Relaxed point defects in Cs2SmYS4 (Pmma)

Each is one defect in a periodic cell, named by the atoms that it adds and removes. Nearby atoms may have rearranged, and its site needn't be the most stable one. Unless it was free, the lattice is the bulk crystal's, which may come from another functional.

Sm in place of one S atom (Cs16S31Sm9Y8, charge +5), loosely relaxed in r2SCAN:
64
Lattice="0 8.2587 -7.1529 0 -8.2587 -7.1529 -16.1216 0 0" pbc="T T T"
Cs -11.872 -0.001 -12.059
S -6.581 -0.001 -11.916
Y -16.046 -2.548 -11.068
S -15.116 0 -11.11
Y -16.047 2.548 -11.068
Y -8.054 -2.066 -10.745
Y -8.055 2.064 -10.746
S -14.613 -4.171 -9.667
S -14.613 4.17 -9.667
S -9.528 -4.109 -9.584
S -9.542 -0.001 -9.587
Cs -4.233 -0.001 -9.609
S -9.528 4.106 -9.584
Cs -4.131 -4.153 -9.522
Cs -4.132 4.151 -9.523
S -1.233 -1.775 -8.718
S -1.232 1.773 -8.719
Sm -15.229 -0.001 -8.552
Cs -11.915 -6.181 -8.399
S -6.623 -6.158 -8.359
Cs -11.831 -2.119 -8.383
S -6.567 -2.056 -8.395
Cs -11.831 2.117 -8.383
S -6.568 2.054 -8.395
Cs -11.915 6.179 -8.399
S -6.622 6.156 -8.36
S -1.407 -6.248 -8.245
S -1.404 6.247 -8.244
Sm -0.045 -4.014 -7.301
Sm -0.046 4.01 -7.302
Sm -8.067 -4.111 -7.154
Sm -8.059 -0.002 -7.158
Sm -8.067 4.111 -7.154
Sm -0.969 -0.001 -6.404
S -14.588 -5.891 -6.163
S -14.591 5.89 -6.164
S -14.956 -1.706 -6.139
S -14.958 1.704 -6.137
S -9.534 -6.172 -5.933
Cs -4.216 -6.146 -5.947
Cs -4.326 -2.059 -5.929
S -9.55 -2.043 -5.94
S -9.549 2.041 -5.941
Cs -4.326 2.057 -5.929
Cs -4.218 6.145 -5.947
S -9.534 6.17 -5.932
S -1.522 -3.888 -4.877
S -1.52 3.888 -4.876
Cs -11.953 -4.05 -4.824
Cs -12.013 -0.001 -4.795
Cs -11.953 4.049 -4.824
S -6.594 -4.122 -4.728
S -6.614 -0.001 -4.703
S -6.594 4.12 -4.728
S -1.839 -0.001 -4.08
Y -8.08 -2.065 -3.568
Y -8.08 2.063 -3.568
Y -0.037 -2.007 -3.418
Y -0.037 2.004 -3.418
S -14.587 -0.001 -2.428
S -9.534 -0.001 -2.43
Cs -4.306 -0.001 -2.079
Sm -15.806 0.001 -0.055
Sm -8.088 -0.002 -0.006

Sm in place of one S atom (Cs16S31Sm9Y8, charge -1, atomic moments summing to 1.2 μB), relaxed in r2SCAN:
64
Lattice="0 8.2587 -7.1529 0 -8.2587 -7.1529 -16.1216 0 0" pbc="T T T"
Sm -0.001 0 -14.288
Cs -11.566 -0.001 -12.233
S -6.556 -0.001 -11.894
S -1.254 -0.002 -11.702
Sm -14.417 -0.001 -11.047
Y -8.02 -2.074 -10.727
Y -8.02 2.071 -10.728
Y -0.273 -2.4 -10.622
Y -0.275 2.398 -10.625
S -9.518 -4.125 -9.578
S -9.513 -0.002 -9.595
S -9.517 4.122 -9.578
S -14.681 -4.195 -9.513
Cs -4.055 -4.168 -9.494
Cs -3.993 -0.001 -9.524
S -14.681 4.191 -9.513
Cs -4.054 4.166 -9.494
S -6.553 -6.195 -8.387
S -6.55 -2.044 -8.386
S -6.552 2.041 -8.385
S -6.552 6.193 -8.388
Cs -12.116 -6.159 -8.313
S -1.53 -6.222 -8.349
Cs -12.096 -2.108 -8.301
S -1.583 -2.122 -8.268
Cs -12.094 2.106 -8.3
S -1.585 2.12 -8.27
Cs -12.116 6.156 -8.314
S -1.528 6.22 -8.346
Sm -8.018 -4.098 -7.168
Sm -8.077 -0.003 -7.165
Sm -0.016 0 -7.181
Sm -8.018 4.097 -7.168
Sm -0.044 -4.171 -7.074
Sm -0.044 4.166 -7.074
S -9.441 -6.135 -5.961
S -9.442 6.132 -5.96
Cs -3.996 -6.217 -5.927
S -14.656 -2.064 -5.911
S -9.542 -2.069 -5.923
Cs -4.08 -1.988 -5.943
Cs -4.079 1.986 -5.942
S -14.653 2.06 -5.91
S -9.539 2.065 -5.925
Cs -3.996 6.215 -5.927
S -14.692 -6.172 -5.797
S -14.694 6.17 -5.797
Cs -12.118 -0.002 -4.775
Cs -12.134 -4.148 -4.721
S -6.561 -4.114 -4.732
S -1.641 -3.961 -4.747
S -6.621 -0.001 -4.727
S -1.5 -0.002 -4.727
S -1.64 3.961 -4.746
Cs -12.134 4.145 -4.721
S -6.56 4.111 -4.732
Y -8.069 -2.064 -3.576
Y -0.026 -2.002 -3.556
Y -0.025 2 -3.557
Y -8.069 2.061 -3.576
S -14.624 -0.001 -2.368
S -9.56 -0.001 -2.396
Cs -4.018 -0.001 -2.398
Sm -7.989 -0.002 -0.034

Sm in place of one S atom (Cs16S31Sm9Y8, charge -3), relaxed in r2SCAN:
64
Lattice="0 8.2587 -7.1529 0 -8.2587 -7.1529 -16.1216 0 0" pbc="T T T"
Sm -8.081 0.007 -14.285
S -6.573 0.007 -11.88
S -1.557 -0.042 -11.845
Cs -12.041 -0.299 -11.724
Y -8.028 -2.065 -10.718
Y -0.031 -2.072 -10.709
Y -8.067 2.061 -10.73
Y -0.077 2.063 -10.728
S -14.647 -4.126 -9.657
S -9.495 -4.115 -9.585
Cs -3.966 -4.121 -9.521
S -14.664 -0.039 -9.531
S -9.493 -0.011 -9.532
Cs -3.974 -0.014 -9.515
S -9.49 4.136 -9.535
Cs -3.974 4.14 -9.515
S -14.664 4.165 -9.531
Cs -12.078 -6.196 -8.697
S -6.585 -6.195 -8.364
S -1.559 -6.196 -8.411
S -6.558 -2.076 -8.363
Cs -12.192 2.063 -8.448
S -6.55 2.063 -8.369
S -6.559 6.202 -8.364
Cs -12.207 -2.183 -8.27
S -1.516 -2.103 -8.35
S -1.564 2.063 -8.323
S -1.517 6.229 -8.349
Cs -12.208 6.309 -8.271
Sm -0.021 -0.042 -7.159
Sm -0.021 4.168 -7.159
Sm -16.047 -8.156 -7.101
Sm -16.047 -4.235 -7.101
Sm -8.081 -4.139 -7.132
Sm -8.033 -0.003 -7.142
Sm -8.033 4.128 -7.142
Cs -3.933 -6.196 -5.955
Cs -3.957 -2.08 -5.956
S -14.661 2.063 -5.953
Cs -3.957 6.207 -5.956
Sm -14.031 -6.196 -5.942
S -9.576 -6.195 -5.911
S -14.65 -2.018 -5.881
S -9.514 -2.043 -5.92
S -9.532 2.063 -5.931
Cs -3.985 2.062 -5.923
S -14.65 6.144 -5.881
S -9.513 6.169 -5.92
Cs -12.154 0.028 -4.829
Cs -12.153 4.098 -4.829
S -6.575 -4.14 -4.725
S -1.557 -4.09 -4.692
S -6.554 0.002 -4.722
S -1.522 0.007 -4.737
S -6.556 4.124 -4.72
S -1.523 4.119 -4.737
Cs -12.042 -3.833 -4.571
Y -8.028 -2.065 -3.566
Y -0.031 -2.061 -3.556
Y -8.042 2.061 -3.577
Y -0.017 2.063 -3.538
S -14.647 -0.007 -2.505
S -9.498 -0.019 -2.43
Cs -3.966 -0.012 -2.369

Sm in place of one S atom (Cs16S31Sm9Y8, charge +2, atomic moments summing to 1.5 μB), loosely relaxed in r2SCAN:
64
Lattice="0 8.2587 -7.1529 0 -8.2587 -7.1529 -16.1216 0 0" pbc="T T T"
Cs -11.481 -0.001 -12.076
S -6.56 -0.001 -11.887
S -1.213 -0.001 -11.678
Sm -14.44 -0.001 -11.239
Y -8.006 -2.084 -10.722
Y -8.006 2.081 -10.722
Y -0.37 -2.46 -10.649
Y -0.37 2.458 -10.65
S -9.521 -4.117 -9.564
S -9.494 -0.001 -9.568
S -9.521 4.114 -9.564
S -14.711 -4.151 -9.541
Cs -4.112 -4.169 -9.5
Cs -4.063 -0.001 -9.548
S -14.711 4.149 -9.541
Cs -4.112 4.167 -9.5
S -6.558 -6.19 -8.38
S -6.553 -2.045 -8.379
S -6.556 2.042 -8.377
S -6.556 6.187 -8.382
Cs -12.052 -6.164 -8.318
S -1.491 -6.198 -8.339
Cs -12.021 -2.077 -8.319
S -1.538 -2.066 -8.29
Cs -12.021 2.075 -8.319
S -1.539 2.064 -8.291
Cs -12.051 6.162 -8.319
S -1.489 6.196 -8.338
Sm -8.028 -4.098 -7.159
Sm -8.028 4.098 -7.159
Sm -0.027 -4.104 -7.114
Sm -8.066 -0.004 -7.134
Sm -0.026 4.099 -7.114
Sm -0.054 0 -7.041
Cs -4.14 -1.995 -5.951
Cs -4.139 1.992 -5.951
Cs -4.077 -6.2 -5.935
S -9.462 -6.15 -5.949
S -9.551 -2.067 -5.924
S -14.65 -2.048 -5.92
S -14.648 2.046 -5.918
S -9.548 2.064 -5.926
S -9.464 6.147 -5.948
Cs -4.078 6.198 -5.935
S -14.678 -6.155 -5.776
S -14.679 6.153 -5.777
S -1.62 -3.922 -4.794
S -1.62 3.92 -4.794
Cs -12.046 -4.102 -4.73
S -6.569 -4.113 -4.728
Cs -12.059 -0.001 -4.734
S -6.624 -0.001 -4.712
S -1.478 -0.001 -4.72
Cs -12.046 4.099 -4.729
S -6.569 4.109 -4.728
Y -8.075 -2.065 -3.568
Y -8.075 2.062 -3.568
Y -16.117 -1.995 -3.543
Y -16.117 1.993 -3.543
S -9.547 -0.002 -2.38
Cs -4.068 -0.001 -2.406
S -14.645 -0.001 -2.343
Sm -7.986 -0.003 -0.028
Sm -0.09 0.001 -0.018

Sm in place of one S atom (Cs16S31Sm9Y8, charge +4, atomic moments summing to 0.8 μB), loosely relaxed in r2SCAN:
64
Lattice="0 8.2587 -7.1529 0 -8.2587 -7.1529 -16.1216 0 0" pbc="T T T"
Sm -7.992 -0.002 -14.288
S -1.823 0.007 -12.059
Cs -11.827 -0.001 -11.92
S -6.55 -0.001 -11.862
Y -0.122 -3.012 -10.83
Y -0.129 3.002 -10.832
Y -8.035 -2.067 -10.718
Sm -15.868 -0.003 -10.656
Y -8.035 2.065 -10.717
Cs -4.138 -4.1 -9.552
S -9.533 -0.001 -9.557
Cs -4.139 4.098 -9.552
S -14.496 -4.384 -9.516
S -9.537 -4.125 -9.547
Cs -4.135 -0.001 -9.508
S -9.537 4.123 -9.547
S -14.502 4.376 -9.519
S -0.973 -1.817 -8.648
S -0.977 1.812 -8.646
S -6.571 -6.171 -8.383
S -1.427 -6.084 -8.375
S -6.585 -2.057 -8.372
S -6.586 2.055 -8.371
S -1.425 6.081 -8.373
S -6.569 6.169 -8.383
Cs -11.91 -6.251 -8.254
Cs -11.905 -2.082 -8.327
Cs -11.906 2.08 -8.327
Cs -11.911 6.246 -8.255
Sm -16.012 -4.074 -7.187
Sm -16.014 4.068 -7.187
Sm -8.057 -4.124 -7.142
Sm -8.084 -0.002 -7.133
Sm -8.056 4.125 -7.141
Sm -16.102 -0.002 -6.752
Cs -4.184 -6.066 -6.004
Cs -4.254 -1.96 -6.001
Cs -4.253 1.958 -6.001
Cs -4.182 6.068 -6
S -9.499 -6.208 -5.907
S -14.555 -2.055 -5.877
S -9.553 -2.069 -5.92
S -14.555 2.052 -5.876
S -9.551 2.067 -5.921
S -9.5 6.206 -5.906
S -14.8 -6.337 -5.593
S -14.803 6.335 -5.593
S -1.589 -3.67 -4.985
S -1.59 3.668 -4.982
Cs -11.94 -4.144 -4.756
Cs -11.939 4.141 -4.756
S -6.602 -4.104 -4.716
Cs -11.948 -0.001 -4.672
S -6.629 -0.001 -4.708
S -6.601 4.102 -4.716
S -1.518 -0.002 -4.634
Y -8.074 -2.065 -3.553
Y -8.075 2.063 -3.553
Y -16.047 -1.866 -3.482
Y -16.047 1.861 -3.482
S -9.505 -0.001 -2.367
S -14.605 -0.003 -2.252
Cs -4.142 0 -2.333
Sm -0.165 0 -0.025

Sm in place of one S atom (Cs16S31Sm9Y8, charge -2, atomic moments summing to 0.6 μB), relaxed in r2SCAN:
64
Lattice="0 8.2587 -7.1529 0 -8.2587 -7.1529 -16.1216 0 0" pbc="T T T"
S -6.599 0.013 -11.89
S -1.568 -0.013 -11.887
Cs -11.882 -0.47 -11.676
Y -8.01 -2.081 -10.713
Y -0.036 -2.051 -10.728
Y -8.101 2.062 -10.734
Y -0.206 2.102 -10.697
S -14.648 -4.104 -9.638
S -9.53 -4.116 -9.593
S -14.671 0.067 -9.642
S -14.691 4.138 -9.551
Cs -3.97 -4.134 -9.512
S -9.475 -0.026 -9.515
Cs -4.017 -0.023 -9.533
S -9.499 4.14 -9.527
Cs -4.028 4.155 -9.545
Cs -12.091 -6.189 -8.569
S -6.586 -6.194 -8.367
S -1.506 -6.187 -8.402
S -6.559 -2.1 -8.355
S -1.483 -2.072 -8.375
Cs -12.15 2.068 -8.438
S -6.545 2.059 -8.39
S -6.562 6.219 -8.37
S -1.514 6.218 -8.388
S -1.586 2.08 -8.315
Cs -12.193 6.301 -8.255
Cs -12.176 -2.157 -8.247
Sm -0.026 -0.017 -7.169
Sm -8.016 4.114 -7.15
Sm -0.037 4.166 -7.156
Sm -16.081 -8.199 -7.145
Sm -8.102 -8.244 -7.142
Sm -16.008 -4.227 -7.1
Sm -8.111 -4.159 -7.135
Sm -8.019 -0.002 -7.137
Cs -4.009 -6.194 -5.982
Cs -3.985 -2.065 -5.964
S -14.66 2.079 -5.967
Cs -3.991 6.202 -5.966
S -9.632 -6.209 -5.915
S -14.649 -1.998 -5.912
S -9.518 -2.035 -5.924
S -9.522 2.059 -5.935
Cs -4.008 2.068 -5.924
S -9.482 6.138 -5.928
S -14.658 6.179 -5.894
Sm -13.755 -6.371 -5.649
S -1.546 -4.089 -4.753
Cs -12.138 0.071 -4.815
Cs -12.142 4.044 -4.833
S -6.603 -4.142 -4.74
S -6.557 -0.002 -4.709
S -1.509 0.015 -4.75
S -6.548 4.118 -4.713
S -1.516 4.133 -4.727
Cs -12.022 -3.782 -4.567
Y -8.039 -2.066 -3.564
Y -0.025 -2.053 -3.573
Y -8.052 2.062 -3.575
Y -0.003 2.076 -3.566
S -14.661 -0.003 -2.497
S -9.529 -0.012 -2.438
Cs -3.981 0.017 -2.371

Sm in place of one Cs atom (Cs15S32Sm9Y8, charge +2), relaxed in r2SCAN:
64
Lattice="0 8.2587 -7.1529 0 -8.2587 -7.1529 -16.1216 0 0" pbc="T T T"
Sm -15.983 0.001 -14.296
Sm -11.965 0.006 -11.909
S -6.743 0.002 -11.876
S -1.329 0.001 -11.875
Y -8.212 -2.054 -10.754
Y -15.951 -2.04 -10.758
Y -15.951 2.044 -10.761
Y -8.218 2.052 -10.754
S -14.235 0.002 -9.777
S -9.956 -0.005 -9.787
S -14.623 -4.155 -9.569
S -9.564 -4.15 -9.567
Cs -4.014 -4.119 -9.557
Cs -4.01 -0.001 -9.562
Cs -4.02 4.123 -9.555
S -14.625 4.157 -9.567
S -9.564 4.153 -9.568
Cs -12.107 -6.215 -8.501
Cs -12.107 6.217 -8.507
S -6.695 -2.036 -8.416
S -1.363 -2.048 -8.415
S -6.697 2.038 -8.419
S -1.364 2.051 -8.416
S -6.652 -6.199 -8.316
S -1.417 -6.201 -8.322
S -6.653 6.2 -8.316
S -1.417 6.204 -8.322
Cs -12.108 -2.195 -8.235
Cs -12.107 2.195 -8.242
Sm -16.066 -4.103 -7.175
Sm -8.1 -4.075 -7.195
Sm -16.072 4.1 -7.178
Sm -8.104 4.079 -7.192
Sm -16.081 -0.001 -7.094
Sm -8.095 0.003 -7.066
Cs -4.018 -2.117 -5.994
Cs -4.021 2.12 -5.991
S -14.261 -6.35 -5.856
Cs -4.021 -6.24 -5.932
S -14.633 -2.057 -5.913
S -9.551 -2.061 -5.916
S -14.634 2.06 -5.915
S -9.553 2.062 -5.914
Cs -4.02 6.241 -5.93
S -9.967 -6.398 -5.827
S -14.235 6.375 -5.842
S -9.964 6.392 -5.825
S -6.689 -4.202 -4.763
S -1.387 -4.201 -4.757
Cs -12.101 0.001 -4.787
S -6.58 0.001 -4.766
S -1.484 0.001 -4.778
S -6.685 4.202 -4.763
S -1.383 4.205 -4.758
Cs -12.107 -3.994 -4.717
Cs -12.106 3.986 -4.716
Y -8.069 -2.075 -3.564
Y 0 -2.076 -3.569
Y -8.069 2.079 -3.563
Y 0 2.079 -3.569
S -14.661 0.002 -2.464
S -9.53 0.001 -2.461
Cs -4.022 0.001 -2.358
Sm -8.184 0.001 -0.007

Sm in place of one Cs atom (Cs15S32Sm9Y8, charge +1, atomic moments summing to 0.5 μB), loosely relaxed in r2SCAN:
64
Lattice="0 8.2587 -7.1529 0 -8.2587 -7.1529 -16.1216 0 0" pbc="T T T"
Sm -11.793 -0.186 -12.013
S -6.681 -0.012 -11.88
S -1.37 -0.01 -11.888
Y -8.168 2.045 -10.753
Y -8.145 -2.066 -10.717
Y -15.999 -2.043 -10.721
Y -16.029 2.06 -10.736
S -14.458 0.022 -9.658
S -9.79 0.009 -9.73
S -14.646 -4.161 -9.564
S -9.549 -4.147 -9.557
S -14.638 4.165 -9.581
S -9.54 4.152 -9.567
Cs -4.016 -4.129 -9.545
Cs -4.005 -0.002 -9.547
Cs -4.013 4.15 -9.534
Cs -12.108 6.221 -8.511
Cs -12.112 -6.229 -8.381
S -6.677 -2.054 -8.393
S -1.41 -2.065 -8.401
S -6.651 2.059 -8.399
S -1.414 2.096 -8.381
S -6.636 -6.192 -8.326
S -1.453 -6.206 -8.342
Cs -12.118 -2.118 -8.335
Cs -12.12 2.151 -8.333
S -6.645 6.204 -8.323
S -1.429 6.214 -8.327
Sm -16.074 0.004 -7.17
Sm -16.043 4.148 -7.156
Sm -8.102 4.086 -7.183
Sm -16.012 -8.243 -7.147
Sm -16.074 -4.137 -7.149
Sm -8.128 -4.118 -7.145
Sm -8.109 0.005 -7.129
Cs -4.018 -2.091 -5.999
Cs -4.012 2.115 -5.979
S -14.45 -6.262 -5.874
Cs -4.01 -6.234 -5.934
S -14.633 -2.059 -5.922
S -9.57 -2.052 -5.922
S -14.631 2.065 -5.923
S -9.569 2.062 -5.928
Cs -4.011 6.234 -5.943
S -9.812 -6.333 -5.85
S -14.297 6.336 -5.847
S -9.877 6.338 -5.848
S -6.638 -4.162 -4.754
Cs -12.106 0 -4.794
S -6.596 0.007 -4.77
S -1.484 0.005 -4.784
S -1.402 4.196 -4.752
S -1.438 -4.157 -4.743
Cs -12.117 -4.071 -4.742
Cs -12.115 3.969 -4.676
S -6.667 4.188 -4.748
Y -8.066 -2.065 -3.581
Y -0.011 -2.054 -3.584
Y -8.075 2.068 -3.573
Y -0.009 2.064 -3.58
S -14.66 0.009 -2.46
S -9.523 0.006 -2.449
Cs -4.019 -0.003 -2.383
Sm -8.128 0.014 -0.013

Y in place of one S atom (Cs16S31Sm8Y9, charge +1, atomic moments summing to 1.4 μB), relaxed in r2SCAN:
64
Lattice="0 8.2587 -7.1529 0 -8.2587 -7.1529 -16.1216 0 0" pbc="T T T"
Y -14.582 0.701 -12.28
S -1.232 0.177 -11.973
S -6.55 0.01 -11.904
Cs -11.593 -0.207 -11.807
Y -7.987 -2.076 -10.725
Y -0.016 -2.103 -10.681
Y -8.017 2.076 -10.736
Y -0.349 2.353 -10.413
S -14.631 -4.103 -9.581
S -9.529 -4.093 -9.59
Cs -4.021 -0.007 -9.579
S -14.69 0.126 -9.617
S -9.514 4.125 -9.573
Cs -4.135 4.1 -9.579
S -14.693 4.192 -9.557
Cs -4.064 -4.088 -9.547
S -9.449 0.005 -9.534
S -1.541 -6.105 -8.491
S -1.636 6.033 -8.512
Cs -12.045 -6.174 -8.418
S -6.577 -6.177 -8.396
S -6.548 -2.063 -8.373
S -1.48 -2.054 -8.373
S -6.541 2.044 -8.376
Cs -12.075 2.105 -8.381
Cs -12.092 6.244 -8.363
S -6.555 6.192 -8.4
Cs -12.078 -2.034 -8.336
S -1.638 2.093 -8.137
Sm -8.067 -4.117 -7.162
Sm -0.023 -4.116 -7.187
Sm -8.025 4.109 -7.174
Sm -8.034 -0.003 -7.129
Sm -0.003 0.036 -7.148
Sm -0.011 4.212 -7.097
Cs -4.05 -6.165 -6.002
S -14.635 -2.079 -5.962
Cs -4.063 -2.002 -5.968
S -14.624 2.111 -5.963
S -9.463 6.158 -5.957
Cs -4.05 6.215 -5.968
S -14.682 6.352 -5.953
S -9.525 -6.206 -5.931
S -9.551 -2.059 -5.937
S -9.542 2.071 -5.943
Cs -4.086 2.08 -5.863
Cs -12.054 -4.092 -4.752
S -6.593 -4.117 -4.759
S -1.54 -4.035 -4.801
Cs -12.075 0.015 -4.789
S -1.471 0.044 -4.76
Cs -12.072 4.138 -4.803
S -6.605 0.008 -4.72
S -6.573 4.127 -4.736
S -1.493 4.203 -4.729
Y -0.016 -2.037 -3.669
Y -8.07 -2.06 -3.583
Y -8.076 2.075 -3.584
Y -0.004 2.109 -3.648
S -14.68 0.028 -2.495
S -9.532 0.003 -2.418
Cs -4.088 0.003 -2.447
Sm -0.322 -0.097 -0.402
Sm -8.019 0.001 -0.028

Y in place of one S atom (Cs16S31Sm8Y9, charge +3, atomic moments summing to 1.2 μB), loosely relaxed in r2SCAN:
64
Lattice="0 8.2587 -7.1529 0 -8.2587 -7.1529 -16.1216 0 0" pbc="T T T"
Sm -8.002 -0.001 -14.291
Sm -0.163 -0.006 -14.29
S -1.744 -0.028 -11.985
Cs -11.858 -0.002 -11.905
S -6.55 -0.002 -11.866
Y -0.138 -2.958 -10.823
Y -0.123 2.975 -10.816
Y -8.033 -2.072 -10.717
Y -8.033 2.069 -10.717
Y -15.762 0.006 -10.58
S -9.519 -0.001 -9.563
S -14.539 -4.384 -9.512
S -9.529 -4.132 -9.547
Cs -4.127 -4.112 -9.544
Cs -4.103 -0.001 -9.528
S -9.529 4.129 -9.547
Cs -4.126 4.109 -9.545
S -14.526 4.394 -9.506
S -1.069 -1.851 -8.626
S -1.06 1.85 -8.632
S -6.554 -6.181 -8.376
S -1.459 -6.12 -8.363
S -6.579 -2.058 -8.372
S -6.578 2.056 -8.373
S -1.458 6.112 -8.367
S -6.557 6.177 -8.377
Cs -11.943 -6.239 -8.257
Cs -11.963 -2.086 -8.329
Cs -11.961 2.084 -8.328
Cs -11.94 6.242 -8.254
Sm -16.049 -4.081 -7.185
Sm -16.042 4.081 -7.182
Sm -8.052 -4.125 -7.14
Sm -8.084 -0.001 -7.135
Sm -8.053 4.121 -7.14
Sm -15.953 -0.002 -6.897
Cs -4.143 -6.123 -5.985
Cs -4.216 -1.961 -6.018
Cs -4.217 1.958 -6.018
Cs -4.151 6.11 -5.992
S -9.506 -6.205 -5.907
S -14.557 -2.109 -5.853
S -9.552 -2.07 -5.914
S -14.556 2.104 -5.854
S -9.553 2.067 -5.913
S -9.505 6.202 -5.907
S -14.791 -6.334 -5.604
S -14.782 6.328 -5.609
S -1.616 -3.701 -4.957
S -1.615 3.699 -4.959
Cs -11.962 -4.148 -4.737
S -6.58 -4.106 -4.72
Cs -11.972 -0.002 -4.68
S -6.614 -0.002 -4.714
S -1.454 0 -4.742
Cs -11.964 4.146 -4.736
S -6.582 4.102 -4.72
Y -8.063 -2.066 -3.555
Y -8.063 2.063 -3.554
Y -16.077 -1.862 -3.505
Y -16.078 1.867 -3.505
S -9.512 -0.001 -2.372
Cs -4.1 -0.003 -2.382
S -14.622 0.002 -2.27

Y in place of one S atom (Cs16S31Sm8Y9, charge +5), relaxed in r2SCAN:
64
Lattice="0 8.2587 -7.1529 0 -8.2587 -7.1529 -16.1216 0 0" pbc="T T T"
Cs -11.806 0 -12.177
S -6.574 -0.001 -11.937
Y -15.955 -2.441 -10.974
Y -15.957 2.443 -10.975
Y -8.05 -2.066 -10.762
Y -8.049 2.065 -10.762
S -14.671 0 -10.71
S -14.606 -4.192 -9.639
S -9.541 -4.106 -9.609
S -9.528 -0.001 -9.617
Cs -4.227 0 -9.62
S -9.541 4.104 -9.61
S -14.603 4.192 -9.639
Cs -4.132 -4.129 -9.535
Cs -4.132 4.126 -9.538
S -1.218 -1.772 -8.67
S -1.22 1.767 -8.672
Cs -11.93 -6.184 -8.41
S -6.628 -6.145 -8.384
Cs -11.854 -2.088 -8.438
S -6.562 -2.05 -8.406
S -6.562 2.048 -8.406
Cs -11.855 2.087 -8.438
S -6.629 6.145 -8.384
Cs -11.93 6.182 -8.411
S -1.46 -6.206 -8.296
Y -15.24 -0.002 -8.324
S -1.453 6.205 -8.293
Sm -0.049 -4.065 -7.264
Sm -0.048 4.058 -7.268
Sm -8.073 -4.1 -7.179
Sm -8.065 -0.001 -7.175
Sm -8.073 4.098 -7.18
Sm -1.087 0 -6.384
S -14.653 -6.04 -6.14
S -15.014 -1.707 -6.091
S -15.014 1.704 -6.091
S -14.659 6.036 -6.143
S -9.51 -6.159 -5.958
Cs -4.22 -6.144 -5.966
S -9.565 -2.042 -5.96
S -9.565 2.04 -5.96
Cs -4.222 6.144 -5.966
S -9.509 6.158 -5.959
Cs -4.328 -2.085 -5.923
Cs -4.328 2.083 -5.924
Cs -11.968 -4.082 -4.859
Cs -11.967 4.079 -4.859
S -1.482 -4.01 -4.834
Cs -12.014 0 -4.813
S -1.476 4.009 -4.834
S -6.598 -4.119 -4.747
S -6.615 -0.001 -4.722
S -6.598 4.117 -4.747
S -1.878 -0.001 -4.045
Y -8.09 -2.066 -3.589
Y -8.09 2.064 -3.588
Y -0.06 -2.058 -3.464
Y -0.059 2.053 -3.461
S -14.622 -0.003 -2.513
S -9.545 -0.001 -2.445
Cs -4.338 0 -2.077
Sm -15.898 0.002 -0.219
Sm -8.076 0 -0.032

Y in place of one S atom (Cs16S31Sm8Y9, charge -1, atomic moments summing to 1.3 μB), relaxed in r2SCAN:
64
Lattice="0 8.2587 -7.1529 0 -8.2587 -7.1529 -16.1216 0 0" pbc="T T T"
Cs -11.586 0 -12.231
S -6.549 0 -11.886
S -1.229 -0.001 -11.707
Y -14.469 -0.003 -11.16
Y -8.021 -2.075 -10.735
Y -8.022 2.073 -10.737
Y -0.276 -2.413 -10.588
Y -0.274 2.413 -10.589
S -9.512 -4.125 -9.57
S -9.51 0 -9.596
S -9.513 4.121 -9.57
S -14.675 -4.217 -9.501
Cs -4.057 -4.164 -9.495
Cs -3.984 -0.001 -9.527
S -14.673 4.216 -9.5
Cs -4.056 4.161 -9.495
S -6.564 -6.193 -8.387
S -1.541 -6.215 -8.354
S -6.552 -2.044 -8.393
S -6.562 2.04 -8.387
S -6.557 6.191 -8.395
Cs -12.115 -6.161 -8.311
Cs -12.107 -2.099 -8.315
S -1.574 -2.12 -8.251
Cs -12.11 2.093 -8.32
S -1.575 2.115 -8.253
Cs -12.114 6.159 -8.313
S -1.535 6.215 -8.349
Sm -8.019 -4.093 -7.157
Sm -16.117 -0.001 -7.177
Sm -8.077 -0.009 -7.158
Sm -8.018 4.103 -7.157
Sm -0.042 -4.175 -7.072
Sm -0.041 4.167 -7.075
S -9.451 -6.139 -5.964
S -9.458 6.136 -5.957
Cs -3.996 -6.215 -5.927
S -14.648 -2.064 -5.91
S -9.553 -2.069 -5.927
Cs -4.08 -1.988 -5.94
Cs -4.08 1.984 -5.939
S -14.647 2.062 -5.907
S -9.543 2.065 -5.934
Cs -3.998 6.213 -5.927
S -14.676 -6.187 -5.775
S -14.682 6.186 -5.777
Cs -12.11 -0.001 -4.771
Cs -12.129 -4.139 -4.712
S -6.552 -4.115 -4.728
S -1.63 -3.964 -4.749
S -6.618 -0.001 -4.723
S -1.493 -0.002 -4.747
S -1.63 3.963 -4.748
Cs -12.127 4.135 -4.712
S -6.553 4.112 -4.727
Y -8.071 -2.067 -3.585
Y -0.021 -2 -3.556
Y -0.022 1.996 -3.556
Y -8.07 2.063 -3.585
S -14.62 -0.001 -2.363
S -9.549 -0.001 -2.392
Cs -4.019 -0.001 -2.401
Sm -7.988 -0.007 -0.024
Sm -0.032 0.006 -0.012
